Relaxed structures: Fm-3m TaC(100) on P42/nmc HfO2(001)

5 cells of TaC(100) on 4 of HfO2(001), with [031] along [100]; the film is strained by +1.2% and +1.2% in the plane and −0.1% along its normal. The learned potential PET-MAD placed the film on the substrate, for up to three pairs of terminations. DFT then relaxed up to 6 Å on each side of the interface, with the rest of the substrate held and the rest of the film rigid, and the same atoms of each slab alone.

The interface (30 C, 28 Hf, 56 O and 30 Ta atoms), relaxed in r2SCAN+rVV10:
144
Lattice="7.1284 0 0 0 7.1284 0 0 0 44.8" pbc="T T F"
O 1.755 0.008 7.122
O 5.319 0.008 7.122
O 1.755 3.572 7.122
O 5.319 3.572 7.122
Hf 1.76 1.789 8.066
Hf 5.324 1.789 8.066
Hf 1.76 5.354 8.066
Hf 5.324 5.354 8.066
O 3.543 1.791 9
O 7.107 1.791 9
O 3.543 5.355 9
O 7.107 5.355 9
O 1.761 0.007 9.732
O 5.325 0.007 9.732
O 1.761 3.571 9.732
O 5.325 3.571 9.732
Hf 3.541 0.001 10.705
Hf 7.105 0.001 10.705
Hf 3.541 3.565 10.705
Hf 7.105 3.565 10.705
O 3.56 1.783 11.703
O 7.124 1.783 11.703
O 3.56 5.347 11.703
O 7.124 5.347 11.703
O 1.784 0 12.301
O 5.348 0 12.301
O 1.784 3.564 12.301
O 5.348 3.564 12.301
Hf 1.782 1.782 13.315
Hf 5.346 1.782 13.315
Hf 1.782 5.346 13.315
Hf 5.346 5.346 13.315
O 0 1.782 14.353
O 3.564 1.782 14.353
O 0 5.346 14.353
O 3.564 5.346 14.353
O 1.782 0 14.852
O 5.346 0 14.852
O 1.782 3.564 14.852
O 5.346 3.564 14.852
Hf 0 0 15.891
Hf 3.564 0 15.891
Hf 0 3.564 15.891
Hf 3.564 3.564 15.891
O 0 1.782 16.929
O 3.564 1.782 16.929
O 0 5.346 16.929
O 3.564 5.346 16.929
O 1.782 0 17.428
O 5.346 0 17.428
O 1.782 3.564 17.428
O 5.346 3.564 17.428
Hf 1.782 1.782 18.467
Hf 5.346 1.782 18.467
Hf 1.782 5.346 18.467
Hf 5.346 5.346 18.467
O 3.55 2.032 19.413
O 0.006 1.692 19.532
O 3.587 5.261 19.508
O 7.113 5.495 19.606
O 5.45 3.58 19.885
O 1.904 0.051 19.952
O 5.183 0.158 19.987
O 1.717 3.592 20.117
Hf 7.126 0.078 20.947
Hf 3.687 3.526 20.913
Hf 7.071 3.445 21.084
Hf 3.495 7.03 21.225
O 0.149 1.789 22.099
O 3.456 1.787 22.072
O 3.181 5.18 22.078
O 5.539 6.598 22.322
O 5.251 3.582 22.412
O 1.5 6.945 22.468
O 0.474 4.586 22.64
Hf 5.866 5.187 23.603
Hf 2.085 5.301 23.838
Hf 0.857 1.202 23.982
Hf 4.046 2.332 24.046
O 1.902 3.062 24.227
O 2.947 0.469 24.366
O 5.94 1.706 24.379
O 4.105 4.519 24.417
O 0.296 6.287 24.475
C 6.605 3.94 26.308
C 2.302 5.353 26.328
C 0.91 1.102 26.389
C 3.769 2.477 26.39
C 5.159 6.763 26.411
Ta 3.062 0.308 26.492
Ta 5.919 1.784 26.512
Ta 1.591 3.269 26.492
Ta 4.493 4.642 26.524
Ta 0.112 6.059 26.546
Ta 0.873 1.097 28.646
Ta 3.778 2.476 28.637
C 1.618 3.212 28.636
Ta 6.584 3.944 28.647
Ta 2.31 5.356 28.64
C 3.03 0.364 28.654
C 5.888 1.787 28.664
C 4.444 4.636 28.67
C 0.189 6.076 28.683
Ta 5.183 6.766 28.673
Ta 3.031 0.363 30.849
Ta 5.887 1.792 30.84
Ta 1.61 3.223 30.837
C 0.899 1.08 30.877
C 3.739 2.503 30.874
C 6.598 3.93 30.877
Ta 4.459 4.634 30.85
C 2.321 5.354 30.872
Ta 0.176 6.073 30.855
C 5.169 6.782 30.888
C 3.032 0.366 33.084
Ta 0.893 1.079 33.084
C 5.883 1.792 33.084
Ta 3.745 2.505 33.084
C 1.606 3.218 33.084
Ta 6.596 3.931 33.084
C 4.458 4.644 33.084
Ta 2.319 5.356 33.084
C 0.18 6.069 33.084
Ta 5.17 6.782 33.084
Ta 3.032 0.365 35.251
C 0.893 1.079 35.325
Ta 5.883 1.791 35.251
C 3.744 2.505 35.325
Ta 1.606 3.217 35.251
C 6.595 3.931 35.325
Ta 4.457 4.643 35.251
C 2.318 5.356 35.325
Ta 0.18 6.068 35.251
C 5.17 6.782 35.325
Ta 0.897 1.083 37.377
Ta 3.748 2.508 37.377
Ta 6.599 3.934 37.377
Ta 2.322 5.36 37.377
Ta 5.174 6.785 37.377
C 3.035 0.367 37.59
C 5.886 1.793 37.59
C 1.609 3.219 37.59
C 4.461 4.644 37.59
C 0.183 6.07 37.59

The strained slab of Fm-3m TaC(100) alone (30 C and 30 Ta atoms), relaxed in r2SCAN+rVV10:
60
Lattice="7.1284 0 0 0 7.1284 0 0 0 25.6" pbc="T T F"
C 0.948 1.032 7.214
C 3.799 2.458 7.214
C 6.651 3.883 7.214
C 2.374 5.309 7.214
C 5.225 6.735 7.214
Ta 3.087 0.319 7.392
Ta 5.938 1.745 7.392
Ta 1.661 3.171 7.392
Ta 4.512 4.596 7.392
Ta 0.235 6.022 7.392
C 3.086 0.319 9.448
C 5.938 1.745 9.448
C 1.661 3.17 9.448
C 4.512 4.596 9.448
C 0.235 6.022 9.448
Ta 0.948 1.032 9.514
Ta 3.799 2.457 9.514
Ta 6.651 3.883 9.514
Ta 2.374 5.309 9.514
Ta 5.225 6.734 9.514
Ta 3.086 0.319 11.664
C 0.948 1.032 11.712
Ta 5.938 1.745 11.664
C 3.799 2.458 11.712
Ta 1.661 3.171 11.664
C 6.65 3.884 11.712
Ta 4.512 4.596 11.664
C 2.373 5.309 11.712
Ta 0.235 6.022 11.664
C 5.225 6.735 11.712
C 3.087 0.319 13.906
Ta 0.948 1.032 13.906
C 5.938 1.745 13.906
Ta 3.8 2.458 13.906
C 1.661 3.17 13.906
Ta 6.651 3.883 13.906
C 4.513 4.596 13.906
Ta 2.374 5.309 13.906
C 0.235 6.022 13.906
Ta 5.225 6.735 13.906
Ta 3.087 0.318 16.073
C 0.948 1.032 16.147
Ta 5.938 1.744 16.073
C 3.799 2.457 16.147
Ta 1.661 3.17 16.073
C 6.65 3.883 16.147
Ta 4.512 4.595 16.073
C 2.373 5.309 16.147
Ta 0.235 6.021 16.073
C 5.225 6.735 16.147
Ta 0.952 1.035 18.199
Ta 3.803 2.461 18.199
Ta 6.654 3.887 18.199
Ta 2.377 5.312 18.199
Ta 5.229 6.738 18.199
C 3.09 0.32 18.412
C 5.941 1.746 18.412
C 1.664 3.171 18.412
C 4.516 4.597 18.412
C 0.238 6.023 18.412
